Relaxed structures: P-3m1 CaCd2P2(10-11) on I-42d AgAlSe2(110)

4 cells of CaCd2P2(10-11) on 3 of AgAlSe2(110), with [1-210] along [1-10]; the film is strained by +2.9% and −1.2% in the plane and −0.3% along its normal. The learned potential PET-MAD placed the film on the substrate, for up to three pairs of terminations. DFT then relaxed up to 6 Å on each side of the interface, with the rest of the substrate held and the rest of the film rigid, and the same atoms of each slab alone.

The interface (27 Ag, 27 Al, 28 Ca, 56 Cd, 56 P and 54 Se atoms), relaxed in r2SCAN+rVV10:
248
Lattice="5.186 6.6733 0 -15.4736 6.6733 0 0 0 53.76" pbc="T T F"
Se 0.319 2.667 6.828
Se -8.268 9.34 6.828
Se -1.382 9.34 6.828
Se -11.172 5.794 7.5
Se -4.285 5.794 7.5
Se 2.602 5.794 7.5
Ag -0.283 0.434 7.938
Ag -8.87 7.108 7.938
Ag -1.983 7.108 7.938
Al -4.797 3.531 7.977
Al 2.09 3.531 7.977
Al -6.497 10.205 7.977
Ag -7.41 3.204 9.24
Ag -0.524 3.204 9.24
Ag -9.111 9.877 9.24
Se -3.205 2.456 9.366
Se -11.792 9.13 9.366
Se -4.906 9.13 9.366
Al -12.052 6.742 9.486
Al -5.165 6.742 9.486
Al 1.721 6.742 9.486
Se -7.397 5.883 9.71
Se -0.511 5.883 9.71
Se -9.098 12.556 9.71
Se -10.882 5.981 11.455
Se -3.995 5.981 11.455
Se 2.892 5.981 11.455
Ag -4.302 3.347 11.613
Ag 2.584 3.347 11.613
Al -8.601 6.665 11.616
Al -1.714 6.665 11.616
Al 5.172 6.665 11.616
Ag -6.003 10.02 11.613
Se 0.114 2.384 11.73
Se -8.473 9.058 11.73
Se -1.586 9.058 11.73
Se -7.608 5.718 13.563
Se -0.722 5.717 13.563
Se -9.309 12.391 13.563
Al -7.737 3.337 13.717
Al -0.85 3.337 13.717
Ag -12.03 6.673 13.717
Ag -5.144 6.673 13.717
Ag 1.743 6.673 13.717
Al -9.437 10.01 13.717
Se -3.126 2.624 13.871
Se -11.713 9.297 13.871
Se -4.826 9.297 13.871
Se 0.318 2.624 15.676
Se -8.269 9.297 15.676
Se -1.383 9.297 15.676
Ag 0 0 15.83
Al -4.293 3.337 15.83
Al 2.593 3.337 15.83
Ag -8.587 6.673 15.83
Ag -1.7 6.673 15.83
Al -5.994 10.01 15.83
Se -11.052 5.718 15.984
Se -4.165 5.718 15.984
Se 2.722 5.717 15.984
Se -3.315 2.381 17.789
Se -11.902 9.054 17.789
Se -5.015 9.054 17.789
Ag -7.737 3.337 17.943
Ag -0.85 3.337 17.943
Al -12.03 6.673 17.943
Al -5.144 6.673 17.943
Al 1.743 6.673 17.943
Ag -9.437 10.01 17.943
Se -7.419 5.961 18.097
Se -0.533 5.961 18.097
Se -9.12 12.634 18.097
Se 3.011 5.81 19.793
Se -3.948 5.903 19.825
Se -10.882 5.982 19.95
Al -1.735 6.748 19.987
Ag -4.209 3.246 20.12
Al -8.59 6.689 20.07
Se -1.511 9.103 20.092
Ag -5.954 9.995 20.143
Al -10.245 13.322 20.107
Se 0.249 2.376 20.163
Se -8.489 9.09 20.255
Ag -12.668 9.821 20.298
Ag 1.563 7.146 21.436
Al -0.767 3.592 21.951
Se -7.616 5.654 22.031
Se -0.729 5.952 21.957
Ag -5.138 6.413 22.123
Al -2.448 9.945 22.095
Se -9.289 12.367 22.142
Ag -11.964 6.708 22.272
Se -4.668 9.065 22.273
Al -9.406 9.912 22.33
Se -2.952 2.832 22.358
Se -11.716 9.37 22.759
Se 2.563 6.504 23.891
Se -0.957 9.281 23.875
Se 0.344 3.157 24.001
Se -8.232 8.701 24.022
Ag 0.071 0.432 24.184
Al 2.494 4.215 24.235
Se -3.594 5.929 24.154
Al -6.015 9.595 24.206
Al -3.934 3.65 24.427
Se -11.265 5.266 24.396
Ag -8.66 5.59 24.505
Ag -0.095 6.72 24.644
Cd -5.754 6.01 25.561
Cd -2.664 8.661 25.912
Cd -12.825 8.307 26.134
Cd -10.209 11.787 26.207
P -5.207 8.433 26.257
P 2.827 4.199 26.62
P -7.581 4.651 26.627
P 0.218 0.976 26.715
P -3.263 3.398 26.762
Ca -0.279 3.939 26.779
Ca 2.402 7.205 26.755
Ca -8.154 7.755 26.913
P -0.729 7.008 27.049
Ca -5.417 11.149 27.047
P -10.924 7.214 27.377
P -8.341 10.529 27.357
Cd -2.945 5.857 27.615
Cd -5.628 2.954 27.718
Cd -13.253 6.25 28.146
Cd -10.618 9.592 28.135
Cd -5.331 8.195 28.962
Cd -0.241 1.332 29.245
Cd 2.312 4.673 29.223
Cd -7.938 4.902 29.163
P -0.088 3.874 29.8
P 2.541 7.192 29.812
P -7.665 7.359 29.867
P -5.074 10.63 29.901
Ca -0.467 6.891 30.031
Ca -3.057 3.485 30.114
P -3.475 6.542 30.158
Ca -10.684 6.937 30.229
Ca -8.079 10.269 30.225
P -5.991 3.205 30.344
P -13.708 6.56 30.616
P -11.159 9.921 30.578
Cd -5.761 5.715 31.147
Cd -13.497 9.052 31.147
Cd -3.168 9.052 31.147
Cd -10.905 12.388 31.147
Cd -0.353 4.18 32.418
Cd -8.09 7.516 32.418
Cd 2.24 7.516 32.418
Cd -5.497 10.853 32.418
P -2.718 3.333 33.114
P -10.455 6.669 33.114
P -0.125 6.669 33.114
P -7.862 10.006 33.114
Ca -5.703 2.99 33.415
Ca -13.439 6.326 33.415
Ca -3.11 6.326 33.415
Ca -10.846 9.663 33.415
P 1.644 2.646 33.718
P -6.093 5.983 33.718
P 4.237 5.983 33.718
P -3.5 9.32 33.718
Cd -0.726 1.802 34.412
Cd -8.463 5.139 34.412
Cd 1.867 5.139 34.412
Cd -5.87 8.476 34.412
Cd -3.055 3.604 35.683
Cd -10.792 6.94 35.683
Cd -0.462 6.94 35.683
Cd -8.199 10.277 35.683
P -5.42 2.757 36.379
P -13.157 6.093 36.379
P -2.828 6.093 36.379
P -10.564 9.43 36.379
Ca -5.812 5.75 36.681
Ca -13.549 9.087 36.681
Ca -3.219 9.087 36.681
Ca -10.955 12.424 36.681
P -1.058 2.07 36.983
P -8.795 5.407 36.983
P 1.535 5.407 36.983
P -6.202 8.744 36.983
Cd -0.835 4.563 37.677
Cd -8.572 7.9 37.677
Cd 1.758 7.9 37.677
Cd -5.979 11.236 37.677
Cd -5.757 3.028 38.948
Cd -13.494 6.364 38.948
Cd -3.164 6.364 38.948
Cd -10.901 9.701 38.948
P -5.53 5.517 39.644
P -13.266 8.854 39.644
P -2.937 8.854 39.644
P -10.673 12.19 39.644
Ca -0.777 1.838 39.945
Ca -8.514 5.174 39.945
Ca 1.816 5.174 39.945
Ca -5.921 8.511 39.945
P -1.167 4.831 40.248
P -8.904 8.168 40.248
P 1.426 8.168 40.248
P -6.311 11.504 40.248
Cd -3.537 3.987 40.942
Cd -11.274 7.324 40.942
Cd -0.944 7.324 40.942
Cd -8.681 10.66 40.942
Cd 1.871 2.452 42.213
Cd -5.866 5.788 42.213
Cd 4.464 5.788 42.213
Cd -3.273 9.125 42.213
P -0.502 1.621 42.867
P -8.239 4.958 42.867
P 2.091 4.958 42.867
P -5.646 8.295 42.867
Ca -0.91 4.618 43.19
Ca -8.647 7.955 43.19
Ca 1.683 7.954 43.19
Ca -6.054 11.291 43.19
P -3.894 4.262 43.491
P -11.631 7.598 43.491
P -1.301 7.598 43.491
P -9.038 10.935 43.491
Cd -6.284 3.443 44.244
Cd -14.021 6.779 44.244
Cd -3.691 6.779 44.244
Cd -11.428 10.116 44.244
Cd -1.017 2.028 45.351
Cd -8.754 5.365 45.351
Cd 1.576 5.365 45.351
Cd -6.161 8.701 45.351
P -0.628 4.402 46.279
P -8.365 7.739 46.279
P 1.965 7.739 46.279
P -5.772 11.075 46.279
Ca -3.594 4.031 46.396
Ca -11.33 7.368 46.396
Ca -1 7.368 46.396
Ca -8.737 10.704 46.396
P -6.524 3.631 46.821
P -14.26 6.968 46.821
P -3.931 6.968 46.821
P -11.667 10.305 46.821
Cd 1.386 2.837 46.958
Cd -6.351 6.174 46.958
Cd 3.979 6.174 46.958
Cd -3.757 9.511 46.958

The strained slab of P-3m1 CaCd2P2(10-11) alone (28 Ca, 56 Cd and 56 P atoms), relaxed in r2SCAN+rVV10:
140
Lattice="5.186 6.6733 0 -15.4736 6.6733 0 0 0 33.6" pbc="T T F"
Cd -5.282 5.345 6.495
Cd -13.018 8.682 6.495
Cd -2.689 8.682 6.495
Cd -10.425 12.019 6.495
P 0.03 1.217 6.638
P -7.707 4.554 6.638
P 2.623 4.554 6.638
P -5.114 7.891 6.638
Ca -0.309 4.156 7.079
Ca -8.046 7.493 7.079
Ca 2.284 7.493 7.079
Ca -5.453 10.83 7.079
P -3.283 3.792 7.185
P -11.02 7.129 7.185
P -0.69 7.129 7.185
P -8.427 10.466 7.185
Cd -5.476 2.821 8.129
Cd -13.213 6.157 8.129
Cd -2.883 6.157 8.129
Cd -10.62 9.494 8.129
Cd -0.196 1.392 9.228
Cd -7.933 4.729 9.228
Cd 2.397 4.729 9.228
Cd -5.34 8.066 9.228
P 0.003 3.912 9.974
P -7.734 7.249 9.974
P 2.596 7.249 9.974
P -5.141 10.585 9.974
Ca -2.979 3.554 10.288
Ca -10.716 6.891 10.288
Ca -0.386 6.891 10.288
Ca -8.123 10.227 10.288
P -5.982 3.215 10.612
P -13.719 6.552 10.612
P -3.389 6.552 10.612
P -11.126 9.889 10.612
Cd -5.763 5.722 11.269
Cd -13.5 9.058 11.269
Cd -3.17 9.058 11.269
Cd -10.907 12.395 11.269
Cd -0.355 4.186 12.54
Cd -8.092 7.523 12.54
Cd 2.238 7.523 12.54
Cd -5.499 10.86 12.54
P -2.721 3.339 13.236
P -10.458 6.676 13.236
P -0.128 6.676 13.236
P -7.865 10.012 13.236
Ca -5.705 2.996 13.538
Ca -13.442 6.333 13.538
Ca -3.112 6.333 13.538
Ca -10.849 9.67 13.538
P 1.641 2.653 13.84
P -6.096 5.99 13.84
P 4.234 5.99 13.84
P -3.503 9.326 13.84
Cd -0.729 1.809 14.534
Cd -8.466 5.146 14.534
Cd 1.864 5.146 14.534
Cd -5.872 8.482 14.534
Cd -3.058 3.61 15.805
Cd -10.794 6.947 15.805
Cd -0.465 6.947 15.805
Cd -8.201 10.284 15.805
P -5.423 2.763 16.5
P -13.16 6.1 16.5
P -2.83 6.1 16.5
P -10.567 9.437 16.5
Ca -5.814 5.757 16.803
Ca -13.551 9.094 16.803
Ca -3.221 9.094 16.803
Ca -10.958 12.43 16.803
P -1.061 2.077 17.105
P -8.798 5.414 17.105
P 1.532 5.414 17.105
P -6.205 8.75 17.105
Cd -0.838 4.57 17.799
Cd -8.575 7.906 17.799
Cd 1.755 7.906 17.799
Cd -5.982 11.243 17.799
Cd -5.76 3.034 19.07
Cd -13.496 6.371 19.07
Cd -3.167 6.371 19.07
Cd -10.903 9.708 19.07
P -5.532 5.524 19.765
P -13.269 8.861 19.765
P -2.939 8.861 19.765
P -10.676 12.197 19.765
Ca -0.78 1.844 20.068
Ca -8.516 5.181 20.068
Ca 1.813 5.181 20.068
Ca -5.923 8.518 20.068
P -1.17 4.838 20.37
P -8.907 8.174 20.37
P 1.423 8.174 20.37
P -6.314 11.511 20.37
Cd -3.54 3.994 21.064
Cd -11.277 7.33 21.064
Cd -0.947 7.33 21.064
Cd -8.684 10.667 21.064
Cd 1.868 2.458 22.335
Cd -5.869 5.795 22.335
Cd 4.461 5.795 22.335
Cd -3.276 9.132 22.335
P -0.505 1.628 22.989
P -8.241 4.965 22.989
P 2.088 4.965 22.989
P -5.648 8.301 22.989
Ca -0.913 4.625 23.312
Ca -8.65 7.961 23.312
Ca 1.68 7.961 23.312
Ca -6.057 11.298 23.312
P -3.897 4.269 23.613
P -11.634 7.605 23.613
P -1.304 7.605 23.613
P -9.041 10.942 23.613
Cd -6.287 3.449 24.366
Cd -14.024 6.786 24.366
Cd -3.694 6.786 24.366
Cd -11.431 10.123 24.366
Cd -1.02 2.035 25.473
Cd -8.757 5.372 25.473
Cd 1.573 5.372 25.473
Cd -6.164 8.708 25.473
P -0.631 4.409 26.401
P -8.368 7.745 26.401
P 1.962 7.745 26.401
P -5.775 11.082 26.401
Ca -3.596 4.038 26.518
Ca -11.333 7.375 26.518
Ca -1.003 7.374 26.518
Ca -8.74 10.711 26.518
P -6.526 3.638 26.943
P -14.263 6.975 26.943
P -3.933 6.975 26.943
P -11.67 10.311 26.943
Cd 1.384 2.844 27.08
Cd -6.353 6.181 27.08
Cd 3.977 6.181 27.08
Cd -3.76 9.517 27.08
